Relaxed crystal structures

RbGaO2 (Pbca), relaxed in r2SCAN:
{"group": "Pbca", "cell": {"a": 5.628, "b": 11.314, "c": 16.283}, "sites": [["Rb", "8c", 0.1967, 0.2387, 0.1858], ["Rb", "8c", 0.2457, 0.015, 0.563], ["Ga", "8c", 0.2129, 0.2397, 0.4367], ["Ga", "8c", 0.243, 0.0062, 0.8118], ["O", "8c", 0.0526, 0.519, 0.2212], ["O", "8c", 0.0833, 0.7112, 0.0185], ["O", "8c", 0.175, 0.597, 0.3964], ["O", "8c", 0.188, 0.158, 0.8492]]}

RbGaS2 (C2/c), relaxed in r2SCAN:
{"group": "C2/c", "cell": {"a": 10.537, "b": 10.537, "c": 15.507, "beta": 99.8}, "sites": [["Rb", "8f", 0.4636, 0.3127, 0.1063], ["Rb", "8f", 0.2858, 0.0619, 0.3943], ["Ga", "8f", 0.1028, 0.1892, 0.1678], ["Ga", "8f", 0.1438, 0.4357, 0.3325], ["S", "4e", 0, 0.0588, 0.25], ["S", "4e", 0, 0.566, 0.25], ["S", "8f", 0.2075, 0.0626, 0.0803], ["S", "8f", 0.2537, 0.3123, 0.2503], ["S", "8f", 0.0431, 0.3123, 0.4235]]}

RbGaSe2 (C2/c), relaxed in r2SCAN:
{"group": "C2/c", "cell": {"a": 11.033, "b": 11.032, "c": 16.165, "beta": 99.85}, "sites": [["Rb", "8f", 0.4631, 0.3128, 0.1047], ["Rb", "8f", 0.2853, 0.062, 0.3917], ["Ga", "8f", 0.1027, 0.1892, 0.1675], ["Ga", "8f", 0.1439, 0.4358, 0.3326], ["Se", "4e", 0, 0.0553, 0.25], ["Se", "4e", 0, 0.5697, 0.25], ["Se", "8f", 0.2069, 0.0626, 0.0772], ["Se", "8f", 0.2573, 0.3123, 0.2503], ["Se", "8f", 0.0439, 0.3126, 0.4259]]}

RbGaSi2S6 (P1), relaxed in r2SCAN:
{"group": "P1", "cell": {"a": 6.347, "b": 6.197, "c": 6.379, "alpha": 98.38, "beta": 101.28, "gamma": 101.23}, "sites": [["Rb", "1a", 0, 0, 0], ["Ga", "1a", 0.2054, 0.4737, 0.6155], ["Si", "1a", 0.6136, 0.2123, 0.4712], ["Si", "1a", 0.4596, 0.6347, 0.1998], ["S", "1a", 0.4322, 0.743, 0.8975], ["S", "1a", 0.8764, 0.419, 0.7209], ["S", "1a", 0.7185, 0.8996, 0.4177], ["S", "1a", 0.5809, 0.3324, 0.1686], ["S", "1a", 0.1543, 0.5865, 0.2882], ["S", "1a", 0.316, 0.1469, 0.5743]]}

RbZn2GaS4 (C2/c), relaxed in r2SCAN:
{"group": "C2/c", "cell": {"a": 10.661, "b": 10.661, "c": 26.142, "beta": 95.85}, "sites": [["Rb", "8f", 0.4529, 0.3125, 0.0614], ["Rb", "8f", 0.7028, 0.0626, 0.0616], ["Ga", "8f", 0.0873, 0.1872, 0.0981], ["Ga", "8f", 0.8367, 0.4378, 0.0981], ["Zn", "8f", 0.1137, 0.9392, 0.1981], ["Zn", "8f", 0.8633, 0.1891, 0.197], ["Zn", "8f", 0.3604, 0.1859, 0.1981], ["Zn", "8f", 0.1102, 0.4359, 0.197], ["S", "4e", 0, 0.8125, 0.25], ["S", "4e", 0, 0.3125, 0.25], ["S", "8f", 0.2504, 0.0625, 0.2516], ["S", "8f", 0.9714, 0.0593, 0.1445], ["S", "8f", 0.9758, 0.5657, 0.1445], ["S", "8f", 0.2268, 0.3147, 0.1445], ["S", "8f", 0.7205, 0.3103, 0.1446], ["S", "8f", 0.199, 0.0624, 0.0461], ["S", "8f", 0.9491, 0.3125, 0.0464]]}

RbZn2GaSe3S (C2/c), relaxed in r2SCAN:
{"group": "C2/c", "cell": {"a": 11.066, "b": 11.066, "c": 26.957, "beta": 95.89}, "sites": [["Rb", "8f", 0.4518, 0.3125, 0.0566], ["Rb", "8f", 0.7017, 0.0626, 0.0568], ["Ga", "8f", 0.0863, 0.1873, 0.0946], ["Ga", "8f", 0.8359, 0.4377, 0.0946], ["Zn", "8f", 0.1133, 0.9392, 0.1963], ["Zn", "8f", 0.863, 0.1892, 0.1953], ["Zn", "8f", 0.3598, 0.1858, 0.1963], ["Zn", "8f", 0.1096, 0.4358, 0.1953], ["Se", "4e", 0, 0.8125, 0.25], ["Se", "4e", 0, 0.3125, 0.25], ["Se", "8f", 0.2504, 0.0625, 0.2513], ["Se", "8f", 0.9675, 0.0564, 0.141], ["Se", "8f", 0.978, 0.5686, 0.141], ["Se", "8f", 0.2289, 0.3178, 0.141], ["Se", "8f", 0.7166, 0.3072, 0.1411], ["S", "8f", 0.1988, 0.0624, 0.0455], ["S", "8f", 0.9488, 0.3124, 0.0457]]}

RbCuGaAlS4 (C2/c), relaxed in r2SCAN:
{"group": "C2/c", "cell": {"a": 10.549, "b": 10.577, "c": 25.83, "beta": 95.85}, "sites": [["Rb", "8f", 0.458, 0.3163, 0.0628], ["Rb", "8f", 0.6982, 0.0581, 0.0629], ["Ga", "8f", 0.088, 0.1871, 0.0997], ["Ga", "8f", 0.8374, 0.4376, 0.0992], ["Cu", "8f", 0.1105, 0.937, 0.1978], ["Al", "8f", 0.8654, 0.1905, 0.1991], ["Al", "8f", 0.3594, 0.1841, 0.2002], ["Cu", "8f", 0.1134, 0.4376, 0.1969], ["S", "4e", 0, 0.8083, 0.25], ["S", "4e", 0, 0.3146, 0.25], ["S", "8f", 0.247, 0.0632, 0.2515], ["S", "8f", 0.9677, 0.0615, 0.1471], ["S", "8f", 0.9733, 0.5672, 0.148], ["S", "8f", 0.232, 0.3125, 0.1474], ["S", "8f", 0.7247, 0.3081, 0.1476], ["S", "8f", 0.1914, 0.0548, 0.0465], ["S", "8f", 0.9581, 0.3202, 0.0469]]}

Rb2CuZn2Ga2AlS8 (Cc), relaxed in r2SCAN:
{"group": "Cc", "cell": {"a": 10.625, "b": 10.625, "c": 25.925, "beta": 95.89}, "sites": [["Rb", "4a", 0.455, 0.3158, 0.062], ["Rb", "4a", 0.6981, 0.0592, 0.0621], ["Rb", "4a", 0.5453, 0.3122, 0.4379], ["Rb", "4a", 0.2959, 0.0628, 0.4377], ["Al", "4a", 0.0859, 0.1874, 0.0979], ["Al", "4a", 0.8354, 0.4378, 0.0979], ["Cu", "4a", 0.1101, 0.9378, 0.1949], ["Cu", "4a", 0.1093, 0.4372, 0.1937], ["Ga", "4a", 0.8635, 0.1907, 0.1966], ["Ga", "4a", 0.3573, 0.1843, 0.1976], ["Ga", "4a", 0.9109, 0.187, 0.4004], ["Ga", "4a", 0.1615, 0.4379, 0.4009], ["Zn", "4a", 0.8845, 0.9393, 0.2993], ["Zn", "4a", 0.1346, 0.1889, 0.3008], ["Zn", "4a", 0.6377, 0.1861, 0.2993], ["Zn", "4a", 0.8876, 0.4358, 0.3008], ["S", "4a", -0.0027, 0.8121, 0.2465], ["S", "4a", 0.0004, 0.315, 0.2472], ["S", "4a", 0.2459, 0.0602, 0.2486], ["S", "4a", 0.7476, 0.0628, 0.245], ["S", "4a", 0.9692, 0.0628, 0.1446], ["S", "4a", 0.9711, 0.5665, 0.1447], ["S", "4a", 0.2263, 0.3114, 0.1447], ["S", "4a", 0.7226, 0.3094, 0.1446], ["S", "4a", 0.1902, 0.0548, 0.047], ["S", "4a", 0.9558, 0.3205, 0.0473], ["S", "4a", 0.0276, 0.0581, 0.3539], ["S", "4a", 0.0229, 0.5654, 0.3535], ["S", "4a", 0.7704, 0.3154, 0.3539], ["S", "4a", 0.2773, 0.3111, 0.3536], ["S", "4a", 0.7996, 0.0627, 0.4534], ["S", "4a", 0.0491, 0.3122, 0.4529]]}

RbAgGaAlS4 (C2/c), relaxed in r2SCANh:
{"group": "C2/c", "cell": {"a": 10.82, "b": 11.147, "c": 25.716, "beta": 96}, "sites": [["Rb", "8f", 0.4652, 0.3214, 0.0621], ["Rb", "8f", 0.6918, 0.0524, 0.0625], ["Al", "8f", 0.0883, 0.1867, 0.0956], ["Al", "8f", 0.8366, 0.437, 0.0953], ["Ag", "8f", 0.1054, 0.936, 0.1949], ["Ga", "8f", 0.868, 0.1945, 0.1957], ["Ga", "8f", 0.3559, 0.1786, 0.1983], ["Ag", "8f", 0.1173, 0.4366, 0.1922], ["S", "4e", 0, 0.7886, 0.25], ["S", "4e", 0, 0.3063, 0.25], ["S", "8f", 0.242, 0.0762, 0.253], ["S", "8f", 0.9613, 0.0738, 0.1398], ["S", "8f", 0.9599, 0.5683, 0.142], ["S", "8f", 0.238, 0.2987, 0.1403], ["S", "8f", 0.7339, 0.3057, 0.141], ["S", "8f", 0.185, 0.0476, 0.0464], ["S", "8f", 0.9664, 0.3267, 0.0471]]}

Rb2LiCuGa2Al2S8 (C2/c), relaxed in r2SCANh:
{"group": "C2/c", "cell": {"a": 10.564, "b": 10.739, "c": 25.758, "beta": 96.03}, "sites": [["Rb", "8f", 0.4548, 0.3133, 0.0617], ["Rb", "8f", 0.6965, 0.0566, 0.0637], ["Ga", "8f", 0.089, 0.188, 0.099], ["Al", "8f", 0.8385, 0.4372, 0.0979], ["Li", "8f", 0.1108, 0.9358, 0.1982], ["Ga", "8f", 0.8655, 0.192, 0.1974], ["Al", "8f", 0.359, 0.1803, 0.2004], ["Cu", "8f", 0.1134, 0.4355, 0.197], ["S", "4e", 0, 0.7992, 0.25], ["S", "4e", 0, 0.3156, 0.25], ["S", "8f", 0.248, 0.0651, 0.2531], ["S", "8f", 0.9664, 0.064, 0.1443], ["S", "8f", 0.9695, 0.5635, 0.1477], ["S", "8f", 0.2328, 0.3093, 0.1478], ["S", "8f", 0.7268, 0.3086, 0.144], ["S", "8f", 0.1941, 0.0549, 0.0468], ["S", "8f", 0.9615, 0.3245, 0.047]]}

RbZn3GaS5 (C2/c), relaxed in r2SCANh:
{"group": "C2/c", "cell": {"a": 10.709, "b": 10.709, "c": 31.399, "beta": 94.89}, "sites": [["Rb", "8f", 0.3251, 0.4376, 0.051], ["Rb", "8f", 0.5754, 0.1874, 0.051], ["Ga", "8f", 0.9577, 0.3125, 0.081], ["Ga", "8f", 0.7077, 0.5625, 0.0809], ["Zn", "8f", 0.9804, 0.064, 0.1633], ["Zn", "8f", 0.7298, 0.3146, 0.1633], ["Zn", "8f", 0.2268, 0.3104, 0.1633], ["Zn", "8f", 0.9762, 0.561, 0.1633], ["Zn", "4e", 0, 0.3125, 0.25], ["Zn", "4e", 0, 0.8125, 0.25], ["Zn", "8f", 0.2497, 0.5625, 0.2489], ["S", "8f", 0.8645, 0.9369, 0.2059], ["S", "8f", 0.8638, 0.4381, 0.2074], ["S", "8f", 0.1149, 0.1869, 0.2074], ["S", "8f", 0.6134, 0.1881, 0.2059], ["S", "8f", 0.8405, 0.1856, 0.1195], ["S", "8f", 0.8443, 0.6895, 0.1192], ["S", "8f", 0.0943, 0.4394, 0.1195], ["S", "8f", 0.5903, 0.4355, 0.1192], ["S", "8f", 0.0719, 0.1876, 0.0383], ["S", "8f", 0.8221, 0.4374, 0.0383]]}

RbZn3GaS5 (C2/c), relaxed in r2SCAN:
{"group": "C2/c", "cell": {"a": 10.686, "b": 10.686, "c": 31.504, "beta": 94.86}, "sites": [["Rb", "8f", 0.3251, 0.4376, 0.0509], ["Rb", "8f", 0.5754, 0.1874, 0.0509], ["Ga", "8f", 0.9578, 0.3125, 0.0812], ["Ga", "8f", 0.7077, 0.5625, 0.081], ["Zn", "8f", 0.9803, 0.0639, 0.1633], ["Zn", "8f", 0.7297, 0.3145, 0.1633], ["Zn", "8f", 0.2269, 0.3105, 0.1633], ["Zn", "8f", 0.9764, 0.5611, 0.1633], ["Zn", "4e", 0, 0.3125, 0.25], ["Zn", "4e", 0, 0.8125, 0.25], ["Zn", "8f", 0.2497, 0.5625, 0.249], ["S", "8f", 0.8645, 0.937, 0.206], ["S", "8f", 0.8638, 0.4381, 0.2074], ["S", "8f", 0.1149, 0.1869, 0.2074], ["S", "8f", 0.6135, 0.188, 0.206], ["S", "8f", 0.84, 0.1851, 0.1197], ["S", "8f", 0.8449, 0.69, 0.1194], ["S", "8f", 0.0949, 0.4399, 0.1197], ["S", "8f", 0.5898, 0.435, 0.1194], ["S", "8f", 0.0719, 0.1876, 0.0382], ["S", "8f", 0.8222, 0.4374, 0.0383]]}

RbZn3GaS5 (P2221), relaxed in r2SCAN:
{"group": "P222_1", "cell": {"a": 5.365, "b": 15.028, "c": 5.366}, "sites": [["Rb", "2a", 0.2527, 0, 0], ["Ga", "2c", 0, 0.2251, 0.25], ["Zn", "2d", 0.5, 0.7759, 0.25], ["Zn", "2c", 0, 0.5897, 0.25], ["Zn", "2d", 0.5, 0.4092, 0.25], ["S", "4e", 0.7562, 0.1407, 0.0059], ["S", "4e", 0.2468, 0.32, 0.0023], ["S", "2b", 0.7477, 0.5, 0]]}

RbZn3GaS5 (C2), relaxed in r2SCAN:
{"group": "C2", "cell": {"a": 10.686, "b": 10.686, "c": 31.506, "beta": 94.86}, "sites": [["Rb", "4c", 0.461, 0.3125, 0.3442], ["Rb", "4c", 0.711, 0.0625, 0.3443], ["Rb", "4c", 0.5605, 0.6876, 0.2425], ["Rb", "4c", 0.3107, 0.9375, 0.2425], ["Ga", "4c", 0.0939, 0.1872, 0.3745], ["Ga", "4c", 0.8433, 0.4378, 0.3745], ["Ga", "4c", 0.9281, 0.8125, 0.2122], ["Ga", "4c", 0.178, 0.5626, 0.2122], ["Zn", "4c", 0.1159, 0.9392, 0.4572], ["Zn", "4c", 0.8657, 0.1892, 0.4562], ["Zn", "4c", 0.3626, 0.1859, 0.4572], ["Zn", "4c", 0.1124, 0.4359, 0.4562], ["Zn", "4c", 0.9059, 0.0609, 0.1301], ["Zn", "4c", 0.1558, 0.8109, 0.1299], ["Zn", "4c", 0.6592, 0.8142, 0.1301], ["Zn", "4c", 0.9091, 0.5643, 0.1299], ["Zn", "4c", 0.8854, 0.8128, 0.0429], ["Zn", "4c", 0.8862, 0.3123, 0.0438], ["Zn", "4c", 0.136, 0.5623, 0.0429], ["Zn", "4c", 0.6357, 0.5628, 0.0438], ["S", "2b", 0, 0.8125, 0.5], ["S", "2b", 0, 0.3125, 0.5], ["S", "4c", 0.2503, 0.0625, 0.5014], ["S", "2a", 0, 0.9386, 0], ["S", "2a", 0, 0.4365, 0], ["S", "4c", 0.7489, 0.6876, 0], ["S", "4c", 0.0219, 0.1876, 0.0875], ["S", "4c", 0.0214, 0.6876, 0.0858], ["S", "4c", 0.7715, 0.9375, 0.0861], ["S", "4c", 0.2718, 0.9376, 0.0872], ["S", "4c", 0.9762, 0.0595, 0.4129], ["S", "4c", 0.9802, 0.5655, 0.4129], ["S", "4c", 0.2312, 0.3145, 0.4129], ["S", "4c", 0.7252, 0.3105, 0.4129], ["S", "4c", 0.0461, 0.94, 0.1738], ["S", "4c", 0.0408, 0.4352, 0.1738], ["S", "4c", 0.791, 0.685, 0.1738], ["S", "4c", 0.2959, 0.6902, 0.1738], ["S", "4c", 0.2079, 0.0626, 0.3315], ["S", "4c", 0.958, 0.3126, 0.3318], ["S", "4c", 0.8138, 0.9376, 0.255], ["S", "4c", 0.0638, 0.6876, 0.2551]]}
